Relaxed point defects in Al4Se3 (Pnnm)

Each is one defect in a periodic cell, named by the atoms that it adds and removes. Nearby atoms may have rearranged, and its site needn't be the most stable one. Unless it was free, the lattice is the bulk crystal's, which may come from another functional.

One Al vacancy (Al47Se36, charge -1), relaxed in r2SCAN+rVV10:
83
Lattice="-11.2906 0 0 0 0 -11.8974 0 -13.5655 0" pbc="T T T"
Al -1.2 -5.431 -11.891
Al -9.699 -4.307 -11.892
Al -5.434 -9.275 -9.955
Se -1.773 -7.906 -9.977
Al -7.071 -6.592 -9.966
Al -4.565 -12.405 -9.874
Se -1.858 -12.38 -9.9
Al -7.35 -10.983 -9.907
Se -9.672 -10.071 -9.907
Al -4.153 -7.016 -9.914
Se -9.463 -5.753 -9.908
Al -5.916 -4.26 -9.941
Se -1.639 -3.411 -9.933
Al -3.993 -2.555 -9.924
Se -9.454 -1.173 -9.933
Al -6.765 -1.172 -9.936
Al -10.168 -7.925 -8.107
Al -1.659 -9.368 -7.956
Al -9.589 -4.228 -7.965
Al -9.873 -13.371 -7.925
Se -7.488 -12.504 -7.932
Al -10.99 -11.017 -7.945
Se -4.023 -10.211 -7.939
Se -7.486 -7.969 -7.948
Al -1.058 -5.707 -7.896
Se -3.762 -5.607 -7.938
Se -7.256 -3.335 -7.945
Al -0.253 -2.562 -7.929
Se -3.812 -1.09 -7.923
Al -1.428 -0.219 -7.932
Se -1.848 -12.388 -5.951
Al -7.329 -10.996 -5.954
Se -9.659 -10.108 -5.954
Se -1.838 -7.882 -5.955
Al -4.216 -6.992 -5.951
Se -1.613 -3.469 -5.952
Se -9.442 -1.21 -5.953
Al -6.724 -1.11 -5.955
Al -4.516 -12.373 -5.95
Al -5.372 -9.332 -5.943
Al -7.082 -6.583 -5.949
Se -9.453 -5.681 -5.949
Al -5.931 -4.235 -5.949
Al -3.966 -2.588 -5.946
Al -9.876 -13.373 -3.979
Se -7.494 -12.499 -3.977
Al -10.993 -11.017 -3.967
Se -4.023 -10.211 -3.958
Al -1.662 -9.363 -3.955
Se -7.481 -7.971 -3.951
Al -1.058 -5.722 -3.999
Se -3.765 -5.603 -3.964
Se -7.267 -3.328 -3.956
Al -0.256 -2.567 -3.968
Se -3.807 -1.091 -3.967
Al -1.423 -0.219 -3.97
Al -9.595 -4.235 -3.932
Al -10.16 -7.922 -3.807
Al -4.559 -12.398 -2.036
Se -1.853 -12.378 -1.997
Al -7.352 -10.983 -2.004
Se -9.68 -10.079 -2.001
Al -4.153 -7.018 -1.994
Se -9.464 -5.751 -1.986
Al -5.925 -4.252 -1.972
Se -1.637 -3.42 -1.962
Al -3.991 -2.559 -1.97
Se -9.459 -1.176 -1.974
Al -6.766 -1.157 -1.964
Al -5.446 -9.267 -1.916
Se -1.771 -7.898 -1.933
Al -7.072 -6.586 -1.93
Al -9.868 -13.311 -0.004
Se -7.48 -12.475 -0.008
Al -10.98 -10.949 -0.005
Se -4.08 -10.279 -0.002
Al -1.767 -9.46 -0.005
Se -7.345 -8.046 -0.004
Se -3.841 -5.575 -0.004
Se -7.322 -3.37 0.001
Al -0.228 -2.487 0
Se -3.82 -1.054 0
Al -1.444 -0.184 -0.002

One Al vacancy (Al47Se36, charge -2, atomic moments summing to 0.4 μB), loosely relaxed in r2SCAN+rVV10:
83
Lattice="-11.2906 0 0 0 0 -11.8974 0 -13.5655 0" pbc="T T T"
Al -10.971 -11.15 -11.895
Al -1.598 -9.401 -11.895
Al -9.8 -8.446 -11.884
Se -7.379 -7.855 -11.883
Al -0.413 -3.408 -11.886
Se -3.852 -1.03 -11.893
Al -5.668 -4.418 -10.362
Se -9.471 -10.202 -10.06
Se -1.769 -7.747 -10.07
Se -1.757 -12.476 -9.971
Al -4.248 -11.919 -9.99
Al -6.902 -11.295 -10.017
Al -4.15 -7.035 -10.011
Al -6.949 -1.624 -9.984
Al -7.171 -6.453 -9.837
Al -4.35 -2.278 -9.824
Se -9.523 -1.285 -9.848
Se -9.503 -5.605 -9.748
Se -1.782 -3.314 -9.715
Al -5.607 -9.097 -9.556
Al -0.109 -2.267 -8.157
Al -9.773 -13.201 -7.976
Se -7.384 -12.554 -7.969
Se -3.866 -10.12 -8.031
Al -1.434 -9.155 -8.046
Se -7.387 -8.064 -8.014
Al -10.88 -7.031 -8.032
Al -10.859 -10.847 -7.939
Se -3.868 -5.662 -7.923
Al -1.416 -5.05 -7.924
Al -9.722 -4.173 -7.781
Se -7.343 -3.367 -7.816
Se -3.814 -0.976 -7.794
Al -1.401 -0.05 -7.837
Se -1.662 -12.17 -5.953
Al -7.302 -11.06 -5.957
Se -9.561 -10.073 -5.953
Se -1.796 -7.866 -5.963
Al -4.137 -7.204 -5.958
Al -5.847 -4.459 -6.001
Al -5.287 -13.166 -5.947
Al -5.162 -9.702 -5.936
Al -6.856 -6.866 -5.945
Se -9.431 -5.864 -5.93
Se -1.702 -3.457 -5.94
Al -4.046 -2.598 -5.946
Al -7.053 -1.646 -5.933
Se -9.495 -1.04 -5.933
Al -9.699 -4.175 -4.073
Se -3.793 -0.966 -4.105
Al -1.387 -0.045 -4.062
Al -10.851 -10.839 -3.95
Se -3.876 -5.668 -3.969
Al -1.43 -5.05 -3.968
Se -7.313 -3.394 -4.046
Al -9.775 -13.196 -3.907
Se -7.395 -12.534 -3.93
Se -3.849 -10.115 -3.856
Al -1.398 -9.11 -3.859
Se -7.37 -8.099 -3.895
Al -10.891 -7.01 -3.897
Al -0.093 -2.265 -3.727
Al -5.588 -9.113 -2.325
Se -1.783 -3.318 -2.171
Al -7.171 -6.509 -2.053
Se -9.514 -5.665 -2.148
Al -4.293 -2.275 -2.072
Se -9.511 -1.28 -2.044
Se -1.754 -12.471 -1.927
Al -4.252 -11.926 -1.908
Al -6.922 -11.278 -1.88
Al -4.154 -7.039 -1.892
Al -6.905 -1.548 -1.891
Se -9.475 -10.189 -1.833
Se -1.761 -7.736 -1.808
Al -5.728 -4.384 -1.817
Al -9.997 -13.53 0.001
Se -7.478 -12.81 -0.01
Se -3.898 -10.189 -0.005
Al -11.045 -6.035 0.001
Se -3.87 -5.422 -0.014
Se -7.371 -3.415 -0.041
Al -1.386 -0.572 -0.001

One Se vacancy (Al48Se35, charge +2), loosely relaxed in r2SCAN+rVV10:
83
Lattice="-11.2906 0 0 0 0 -11.8974 0 -13.5655 0" pbc="T T T"
Al -10.085 -8.038 -11.894
Al -1.414 -5.823 -11.882
Al -10.381 -4.756 -11.895
Se -3.806 -1.04 -11.889
Al -1.443 -0.197 -11.892
Se -1.799 -7.861 -9.978
Al -3.97 -2.542 -9.95
Se -9.413 -1.244 -9.967
Se -1.854 -12.354 -9.908
Al -4.479 -12.314 -9.885
Al -7.356 -10.966 -9.909
Se -9.685 -10.088 -9.905
Al -5.406 -9.331 -9.88
Al -4.175 -7.072 -9.927
Al -7.049 -6.553 -9.932
Se -9.4 -5.698 -9.861
Se -1.644 -3.442 -9.942
Al -6.624 -0.891 -9.848
Al -5.651 -4.402 -9.443
Al -9.909 -13.436 -7.976
Se -7.515 -12.529 -7.982
Al -10.145 -7.906 -8.011
Se -3.857 -5.589 -7.981
Al -0.31 -2.564 -7.964
Al -11.019 -11.056 -7.891
Se -3.98 -10.184 -7.936
Al -1.606 -9.296 -7.892
Se -7.491 -7.972 -7.945
Al -0.994 -5.635 -7.883
Al -9.58 -4.15 -7.923
Se -7.245 -3.28 -7.897
Se -3.838 -1.074 -7.928
Al -1.455 -0.209 -7.934
Al -4.535 -12.427 -5.958
Se -1.852 -12.373 -5.952
Al -7.275 -11.065 -5.952
Se -9.618 -10.163 -5.952
Se -9.448 -1.203 -5.956
Al -5.387 -9.336 -5.943
Se -1.914 -7.754 -5.95
Al -4.345 -6.947 -5.945
Al -7.124 -6.576 -5.946
Se -9.479 -5.654 -5.944
Al -5.973 -4.204 -5.95
Se -1.637 -3.458 -5.946
Al -3.978 -2.571 -5.94
Al -6.753 -1.106 -5.924
Al -11.017 -11.063 -4.009
Se -3.981 -10.199 -3.969
Al -1.6 -9.3 -4.01
Al -0.998 -5.638 -4.019
Al -9.575 -4.132 -3.975
Se -7.242 -3.259 -4.005
Se -3.838 -1.06 -3.955
Al -1.454 -0.199 -3.965
Al -9.917 -13.451 -3.921
Se -7.523 -12.549 -3.928
Se -7.487 -7.967 -3.945
Al -10.15 -7.902 -3.889
Se -3.851 -5.586 -3.912
Al -0.315 -2.56 -3.933
Al -5.655 -4.383 -2.457
Se -1.843 -12.351 -1.981
Al -4.463 -12.3 -2.014
Al -7.359 -10.972 -2.005
Se -9.686 -10.089 -2.003
Al -5.411 -9.33 -2.02
Al -4.167 -7.08 -1.98
Al -7.062 -6.531 -1.965
Se -9.41 -5.683 -2.043
Se -1.641 -3.437 -1.958
Al -6.59 -0.833 -1.982
Se -1.792 -7.862 -1.927
Al -3.965 -2.537 -1.938
Se -9.419 -1.252 -1.928
Al -9.864 -13.382 -0.002
Se -7.506 -12.428 -0.008
Al -11.02 -11.05 -0.004
Se -4.063 -10.266 -0.003
Al -1.717 -9.443 -0.006
Se -7.421 -7.975 -0.008
Se -3.864 -5.604 -0.005
Al -0.168 -2.463 -0.009

One Se vacancy (Al48Se35, charge -4), relaxed in r2SCAN+rVV10:
83
Lattice="-11.2906 0 0 0 0 -11.8974 0 -13.5655 0" pbc="T T T"
Se -3.994 -10.37 -11.88
Al -9.86 -8.44 -11.894
Se -7.395 -7.996 -11.89
Se -3.901 -5.493 -11.895
Al -8.046 -3.425 -11.893
Se -3.782 -1.213 -11.888
Al -5.931 -4.444 -10.529
Se -1.721 -12.501 -10.069
Se -9.64 -10.175 -10.051
Al -7.248 -11.03 -9.958
Se -1.831 -7.783 -10.028
Al -7.011 -1.903 -10.008
Al -5.257 -9.436 -9.93
Al -4.27 -6.994 -9.945
Al -4.061 -2.68 -9.894
Al -5.357 -13.274 -9.818
Al -7.084 -6.653 -9.81
Se -1.593 -3.407 -9.784
Se -9.524 -1.151 -9.759
Se -9.443 -5.755 -9.745
Al -10.956 -7.12 -8.058
Al -1.629 -9.234 -8.015
Al -0.109 -2.272 -8.028
Se -3.81 -1.026 -8.023
Al -1.407 -0.052 -7.974
Al -9.815 -13.106 -7.93
Se -7.418 -12.432 -7.897
Al -10.912 -10.748 -7.896
Se -3.955 -10.136 -7.893
Se -7.316 -8.087 -7.879
Se -3.839 -5.561 -7.92
Al -9.717 -4.219 -7.87
Al -1.355 -5.007 -7.841
Se -7.374 -3.369 -7.826
Al -7.266 -10.937 -5.951
Se -1.774 -7.819 -5.981
Al -7.05 -6.653 -5.957
Al -5.771 -4.396 -5.952
Se -1.78 -12.276 -5.947
Al -4.411 -11.934 -5.896
Se -9.595 -9.993 -5.938
Al -5.43 -9.15 -5.883
Al -4.083 -7.004 -5.949
Se -9.479 -5.8 -5.94
Se -1.735 -3.344 -5.936
Al -4.57 -2.114 -5.949
Al -7.118 -1.618 -5.95
Se -9.551 -1.033 -5.943
Se -7.353 -3.354 -4.06
Al -9.825 -13.132 -3.958
Se -7.439 -12.431 -3.996
Al -10.923 -10.779 -3.996
Se -3.893 -10.095 -3.975
Se -7.319 -8.088 -4.031
Se -3.847 -5.56 -3.973
Al -1.368 -5.023 -4.038
Al -9.687 -4.199 -4.028
Al -1.539 -9.128 -3.891
Al -10.908 -7.066 -3.897
Al -0.118 -2.285 -3.914
Se -3.803 -1.034 -3.87
Al -1.379 -0.035 -3.921
Al -5.382 -13.258 -2.155
Se -9.439 -5.783 -2.175
Al -7.054 -6.675 -2.084
Se -1.589 -3.392 -2.123
Se -9.519 -1.16 -2.13
Al -4.062 -2.678 -1.987
Al -7.247 -11.019 -1.944
Se -9.629 -10.164 -1.862
Al -5.231 -9.459 -1.927
Al -4.267 -7.001 -1.946
Al -7.027 -1.874 -1.869
Se -1.736 -12.489 -1.827
Se -1.832 -7.735 -1.834
Al -5.965 -4.417 -1.405
Al -9.863 -13.461 0
Se -7.509 -12.58 -0.007
Al -11.268 -11.308 -0.022
Al -1.767 -9.392 0
Al -11.018 -6.002 -0.012
Al -11.216 -3.228 -0.016
Al -1.313 -0.596 -0.002

One Se vacancy (Al48Se35, charge -3, atomic moments summing to 0.4 μB), relaxed in r2SCAN+rVV10:
83
Lattice="-11.2906 0 0 0 0 -11.8974 0 -13.5655 0" pbc="T T T"
Al -9.748 -13.368 -11.874
Se -4.007 -10.373 -11.853
Se -3.815 -1.204 -11.869
Se -7.412 -12.474 -11.773
Al -5.887 -4.47 -10.552
Se -1.686 -12.5 -10.093
Al -7.383 -10.782 -9.958
Se -9.723 -10.065 -10.044
Se -1.814 -7.801 -10.01
Al -7.178 -2.069 -9.962
Al -5.245 -9.38 -9.929
Al -4.244 -6.961 -9.918
Al -4.003 -2.736 -9.905
Al -7.063 -6.655 -9.814
Se -9.437 -5.769 -9.753
Se -1.597 -3.421 -9.764
Se -9.574 -1.169 -9.79
Al -5.637 0.001 -9.685
Al -10.9 -7.177 -8.074
Se -3.839 -1.011 -8.059
Al -9.794 -13.093 -7.983
Se -7.384 -12.362 -8.014
Al -1.66 -9.266 -8.009
Al -0.15 -2.286 -7.975
Al -1.414 -0.042 -7.992
Al -10.918 -10.75 -7.881
Se -3.977 -10.163 -7.908
Se -7.339 -8.047 -7.854
Se -3.808 -5.55 -7.882
Al -9.769 -4.249 -7.858
Al -1.314 -5.036 -7.838
Se -7.402 -3.417 -7.806
Se -1.783 -12.26 -5.972
Se -1.742 -7.856 -5.97
Al -4.041 -7.049 -5.953
Al -7.205 -1.662 -5.964
Se -9.581 -0.996 -5.984
Al -4.399 -11.934 -5.888
Al -7.188 -11.005 -5.939
Se -9.541 -10.065 -5.94
Al -5.443 -9.139 -5.889
Al -7.053 -6.602 -5.936
Se -9.482 -5.78 -5.905
Al -5.668 -4.405 -5.885
Se -1.721 -3.322 -5.931
Al -4.678 -1.998 -5.944
Se -7.377 -3.327 -4.064
Se -7.424 -12.491 -3.999
Al -10.876 -10.757 -3.977
Se -3.901 -10.135 -3.974
Se -7.32 -8.085 -4.042
Se -3.836 -5.573 -4.001
Al -1.357 -5.035 -4.02
Al -9.716 -4.164 -4.015
Al -0.213 -2.304 -3.987
Al -1.326 -13.533 -3.924
Al -9.819 -13.153 -3.933
Al -1.564 -9.185 -3.892
Al -10.885 -7.09 -3.898
Se -3.802 -0.953 -3.881
Se -9.406 -5.768 -2.187
Se -1.637 -3.362 -2.154
Al -5.4 -13.3 -2.127
Al -7.028 -6.688 -2.092
Se -9.478 -1.132 -2.057
Al -7.171 -11.061 -1.952
Al -4.246 -7.006 -1.961
Al -4.108 -2.614 -2.016
Se -9.579 -10.19 -1.873
Al -5.213 -9.453 -1.925
Se -1.836 -7.764 -1.863
Al -7.016 -1.929 -1.9
Se -1.72 -12.487 -1.798
Al -5.892 -4.454 -1.395
Al -11.268 -11.31 -0.06
Al -9.886 -8.39 -0.06
Al -11.273 -3.136 -0.062
Al -1.772 -9.398 -0.003
Se -7.391 -7.991 -0.001
Al -10.922 -5.875 -0.037
Se -3.852 -5.5 -0.007
Al -8.007 -3.512 -0.048
Al -1.339 -0.621 -0.002

One Se vacancy (Al48Se35, charge -5, atomic moments summing to 0.4 μB), relaxed in r2SCAN+rVV10:
83
Lattice="-11.2906 0 0 0 0 -11.8974 0 -13.5655 0" pbc="T T T"
Al -9.942 -13.512 -11.895
Se -3.955 -10.332 -11.889
Se -7.445 -7.98 -11.895
Al -11.072 -5.944 -11.894
Se -3.841 -5.513 -11.885
Se -3.777 -1.184 -11.884
Al -1.32 -0.493 -11.892
Al -5.883 -4.445 -10.54
Al -6.986 -1.966 -10.076
Se -1.723 -12.419 -10.044
Al -7.216 -11.07 -9.976
Se -9.61 -10.177 -10.025
Al -5.253 -9.438 -9.954
Se -1.84 -7.774 -10.01
Al -5.365 -13.313 -9.869
Al -4.295 -6.995 -9.944
Al -4.1 -2.623 -9.858
Al -7.11 -6.624 -9.839
Se -1.631 -3.388 -9.772
Se -9.514 -1.187 -9.771
Se -9.467 -5.739 -9.741
Al -0.125 -2.277 -8.05
Al -1.614 -9.235 -8.019
Al -10.957 -7.116 -8.045
Se -3.797 -0.953 -7.994
Al -1.368 -0.013 -7.976
Al -9.799 -13.137 -7.944
Se -7.41 -12.444 -7.896
Al -10.907 -10.774 -7.911
Se -3.957 -10.142 -7.9
Se -7.33 -8.06 -7.898
Se -3.84 -5.573 -7.907
Al -1.363 -5.009 -7.857
Al -9.712 -4.206 -7.86
Se -7.363 -3.365 -7.823
Al -7.277 -10.939 -5.95
Se -1.771 -7.839 -5.969
Al -4.084 -7.026 -5.951
Al -7.046 -6.657 -5.951
Al -5.761 -4.405 -5.953
Se -1.739 -12.253 -5.939
Al -4.385 -11.978 -5.917
Se -9.595 -10.013 -5.942
Al -5.419 -9.177 -5.902
Se -9.481 -5.797 -5.942
Se -1.76 -3.33 -5.942
Al -4.532 -2.132 -5.95
Al -7.098 -1.604 -5.949
Se -9.543 -1.044 -5.948
Se -7.352 -3.358 -4.069
Se -7.429 -12.453 -4.004
Al -10.914 -10.797 -3.977
Se -3.908 -10.109 -3.982
Se -7.327 -8.061 -4.004
Se -3.853 -5.569 -3.988
Al -1.379 -5.016 -4.033
Al -9.695 -4.194 -4.04
Al -9.812 -13.158 -3.947
Al -1.546 -9.161 -3.886
Al -10.926 -7.073 -3.889
Al -0.139 -2.293 -3.904
Se -3.802 -0.989 -3.89
Al -1.362 -0.015 -3.912
Se -9.479 -5.753 -2.171
Al -5.402 -13.31 -2.1
Al -7.101 -6.627 -2.057
Se -1.612 -3.383 -2.125
Se -9.513 -1.194 -2.117
Al -4.081 -2.643 -2.011
Al -7.207 -11.065 -1.932
Se -9.596 -10.182 -1.88
Al -5.235 -9.445 -1.924
Se -1.848 -7.74 -1.875
Al -4.305 -6.991 -1.941
Se -1.738 -12.427 -1.85
Al -7.016 -1.954 -1.822
Al -5.898 -4.431 -1.359
Se -7.555 -12.621 -0.005
Al -11.223 -11.276 -0.003
Al -1.712 -9.342 -0.007
Al -9.94 -8.448 -0.006
Al -8.013 -3.581 0.001
Al -11.209 -3.169 -0.013

One interstitial Al atom (Al49Se36, charge +1), relaxed in r2SCAN+rVV10:
85
Lattice="-11.2906 0 0 0 0 -11.8974 0 -13.5655 0" pbc="T T T"
Al -5.646 -13.542 -11.889
Se -3.777 -5.57 -11.895
Al -9.726 -4.394 -11.882
Se -7.317 -3.615 -11.888
Al -0.193 -2.561 -11.881
Se -3.577 -1.464 -11.888
Al -1.372 -0.231 -11.893
Al -1.118 -5.621 -11.813
Al -4.371 -11.932 -10.155
Al -6.911 -1.631 -10.224
Se -1.848 -12.361 -9.963
Se -9.428 -1.187 -9.969
Se -9.778 -9.997 -9.883
Se -1.806 -7.788 -9.863
Al -4.192 -6.959 -9.902
Al -7.078 -6.614 -9.882
Se -1.528 -3.546 -9.852
Al -7.444 -10.797 -9.841
Al -5.444 -9.218 -9.798
Se -9.464 -5.764 -9.83
Al -5.831 -4.342 -9.801
Al -3.871 -2.715 -9.824
Al -9.786 -13.305 -7.958
Se -7.414 -12.47 -8.015
Se -4.01 -10.254 -7.953
Al -10.263 -7.873 -7.955
Se -3.848 -1.055 -7.982
Al -1.468 -0.228 -7.952
Al -11.028 -11.007 -7.895
Al -1.666 -9.322 -7.893
Se -7.481 -8.032 -7.917
Se -3.843 -5.571 -7.905
Al -1.119 -5.581 -7.854
Al -9.585 -4.209 -7.892
Se -7.234 -3.318 -7.943
Al -0.226 -2.519 -7.87
Al -7.31 -11.088 -5.957
Al -7.029 -6.557 -5.979
Se -9.402 -5.746 -5.971
Al -5.852 -4.236 -5.959
Se -1.642 -3.407 -5.958
Al -6.757 -1.196 -5.951
Se -9.454 -1.145 -5.958
Al -4.55 -12.418 -5.944
Se -1.825 -12.408 -5.939
Se -9.645 -10.149 -5.941
Al -5.434 -9.348 -5.944
Se -1.9 -7.839 -5.928
Al -4.271 -7.014 -5.924
Al -3.984 -2.477 -5.944
Al -11.057 -11.046 -4.028
Al -1.703 -9.363 -4
Al -10.17 -7.988 -4.048
Se -7.441 -7.993 -3.992
Se -3.812 -5.532 -3.989
Al -9.619 -4.246 -4.016
Se -7.275 -3.336 -3.993
Al -0.257 -2.559 -3.999
Al -9.801 -13.331 -3.936
Se -7.427 -12.49 -3.911
Se -4.056 -10.263 -3.925
Al -1.03 -5.695 -3.942
Se -3.864 -1.078 -3.895
Al -1.488 -0.256 -3.947
Al -7.424 -10.824 -2.074
Al -5.456 -9.199 -2.082
Se -1.825 -7.794 -2.075
Al -5.84 -4.321 -2.133
Al -3.859 -2.736 -2.053
Se -9.762 -10 -2.049
Al -4.208 -6.93 -2.013
Al -7.092 -6.584 -2.003
Se -9.48 -5.766 -2.033
Se -1.517 -3.549 -2.013
Se -1.844 -12.37 -1.933
Se -9.407 -1.198 -1.933
Al -4.354 -11.92 -1.687
Al -6.868 -1.63 -1.703
Al -10.177 -7.902 -0.084
Al -9.898 -13.326 -0.011
Se -7.713 -12.065 -0.006
Al -11.085 -10.99 -0.02
Se -3.954 -9.939 -0.006
Al -1.544 -9.149 -0.017
Se -7.509 -7.972 -0.005

One interstitial Al atom (Al49Se36, charge +3), relaxed in r2SCAN+rVV10:
85
Lattice="-11.2906 0 0 0 0 -11.8974 0 -13.5655 0" pbc="T T T"
Al -5.645 -13.562 -11.895
Al -9.912 -13.297 -11.889
Se -7.706 -12.113 -11.885
Se -3.956 -9.945 -11.879
Al -0.179 -2.573 -11.892
Al -1.115 -5.615 -11.838
Al -7 -1.599 -10.165
Al -4.266 -12.003 -10.115
Se -1.781 -12.366 -9.981
Se -9.49 -1.197 -9.973
Se -9.775 -9.966 -9.875
Al -4.215 -6.955 -9.884
Al -7.082 -6.611 -9.876
Al -5.807 -4.361 -9.931
Se -1.514 -3.576 -9.871
Al -3.824 -2.739 -9.852
Al -7.476 -10.797 -9.834
Al -5.473 -9.211 -9.815
Se -1.829 -7.793 -9.815
Se -9.459 -5.754 -9.815
Se -4.069 -10.374 -8.053
Se -7.197 -3.235 -8.07
Se -3.873 -1.028 -8.056
Se -7.416 -12.502 -8.038
Al -1.742 -9.46 -7.954
Al -1.475 -0.228 -7.957
Al -9.804 -13.325 -7.946
Al -11.01 -11.02 -7.893
Se -7.471 -7.989 -7.872
Al -10.215 -7.881 -7.923
Se -3.835 -5.577 -7.863
Al -9.55 -4.117 -7.931
Al -0.257 -2.522 -7.883
Al -1.044 -5.653 -7.817
Al -5.659 -4.297 -6.114
Se -1.926 -8.01 -5.968
Al -7.08 -6.469 -5.963
Se -1.661 -3.351 -5.956
Al -3.99 -2.371 -5.956
Se -9.422 -1.156 -5.951
Al -4.549 -12.368 -5.938
Se -1.863 -12.406 -5.949
Al -7.291 -11.186 -5.944
Se -9.621 -10.207 -5.944
Al -4.208 -7.087 -5.94
Se -9.36 -5.544 -5.934
Al -6.73 -1.185 -5.943
Al -5.62 -9.263 -5.765
Al -10.219 -7.939 -4.085
Al -11.029 -11.043 -4.018
Al -1.73 -9.438 -3.971
Se -7.447 -7.977 -4.036
Al -1.048 -5.705 -3.993
Se -3.813 -5.565 -4.032
Al -0.277 -2.543 -4.009
Al -1.481 -0.234 -3.951
Al -9.812 -13.337 -3.943
Al -9.541 -4.096 -3.949
Se -3.868 -1.055 -3.861
Se -7.413 -12.532 -3.847
Se -4.086 -10.319 -3.83
Se -7.214 -3.183 -3.842
Se -1.823 -7.804 -2.09
Se -9.455 -5.764 -2.085
Al -5.807 -4.348 -2.079
Al -3.808 -2.757 -2.062
Al -7.457 -10.823 -2.049
Se -9.767 -9.981 -2.04
Al -5.479 -9.193 -1.957
Al -4.2 -6.947 -2.031
Al -7.07 -6.6 -2.011
Se -1.51 -3.59 -2.019
Se -1.798 -12.356 -1.928
Se -9.503 -1.189 -1.913
Al -7.02 -1.564 -1.765
Al -4.29 -11.954 -1.725
Al -10.188 -7.895 -0.071
Al -11.1 -10.968 -0.015
Al -1.556 -9.118 -0.001
Se -7.507 -7.969 -0.005
Se -3.78 -5.59 -0.001
Al -9.734 -4.436 -0.003
Se -7.331 -3.612 -0.019
Se -3.582 -1.44 -0.012
Al -1.377 -0.251 -0.01

One interstitial Al atom (Al49Se36, charge -1), relaxed in r2SCAN+rVV10:
85
Lattice="-11.2906 0 0 0 0 -11.8974 0 -13.5655 0" pbc="T T T"
Al -11.034 -11.017 -11.859
Se -3.93 -9.75 -11.887
Al -1.132 -8.921 -11.866
Al -1.47 -0.196 -11.886
Al -9.927 -13.4 -11.829
Se -7.517 -12.435 -11.833
Al -10.756 -6.931 -11.817
Se -1.543 -3.378 -10.214
Al -7.152 -6.609 -10.067
Se -9.506 -5.689 -10.088
Al -5.45 -9.213 -10.006
Al -4.036 -2.678 -10.019
Se -1.927 -12.465 -9.851
Al -7.395 -10.881 -9.891
Al -4.409 -6.856 -9.854
Al -5.978 -4.284 -9.913
Se -9.749 -10.127 -9.826
Se -9.264 -1.221 -9.833
Se -1.967 -7.866 -9.737
Al -4.49 -12.318 -9.388
Al -6.535 -1.703 -8.995
Al -11.133 -2.35 -8.599
Se -4.261 -10.184 -7.977
Al -1.941 -9.652 -7.994
Al -0.511 -6.914 -7.985
Se -7.482 -3.769 -8
Al -11.156 -11.148 -7.903
Al -9.79 -8.464 -7.917
Se -7.442 -7.899 -7.944
Se -3.944 -5.511 -7.904
Se -3.392 -1.651 -7.896
Al -1.324 -0.292 -7.887
Al -9.897 -13.393 -7.838
Se -7.647 -12.216 -7.83
Al -11.037 -4.6 -7.495
Al -5.485 -0.07 -7.424
Al -5.976 -4.285 -6.166
Se -1.903 -8.005 -6.137
Se -9.873 -10.021 -6.015
Al -4.252 -7.034 -6.04
Al -3.779 -3.091 -6.02
Se -1.995 -12.516 -5.907
Al -7.536 -10.776 -5.889
Al -7.068 -6.592 -5.859
Se -9.386 -1.223 -5.893
Se -1.402 -3.724 -5.775
Se -9.469 -5.63 -5.742
Al -5.558 -9.239 -5.539
Al -4.561 -12.961 -5.123
Al -11.157 -2.296 -4.435
Se -3.681 -1.564 -4.115
Al -9.78 -13.24 -4.012
Se -7.491 -12.358 -3.969
Al -0.8 -8.919 -4.039
Se -7.489 -8.086 -3.996
Se -3.85 -5.66 -3.979
Al -1.458 -0.368 -3.999
Al -10.751 -6.798 -3.946
Se -7.186 -3.331 -3.942
Se -3.97 -9.802 -3.756
Al -1.423 -5.173 -3.777
Al -9.482 -4.09 -3.81
Al -0.039 -11.248 -3.519
Al -4.49 -12.045 -2.741
Se -1.86 -12.434 -2.075
Se -1.795 -7.754 -2.007
Al -4.133 -7.102 -1.973
Al -6.821 -6.862 -1.983
Se -9.37 -5.86 -2.001
Al -5.966 -4.443 -2.03
Se -1.749 -3.481 -1.954
Al -6.838 -1.51 -2.02
Se -9.45 -1.116 -1.985
Al -7.492 -10.931 -1.943
Se -9.786 -10.127 -1.892
Al -4.231 -2.573 -1.946
Al -5.494 -9.31 -1.841
Al -0.155 -2.442 -0.272
Al -4.901 -12.146 -0.092
Al -1.409 -5.174 -0.075
Al -9.591 -4.183 -0.075
Se -7.274 -3.412 -0.117
Se -7.49 -8.139 -0.019
Se -3.857 -5.607 -0.005
Se -3.827 -1.116 -0.023
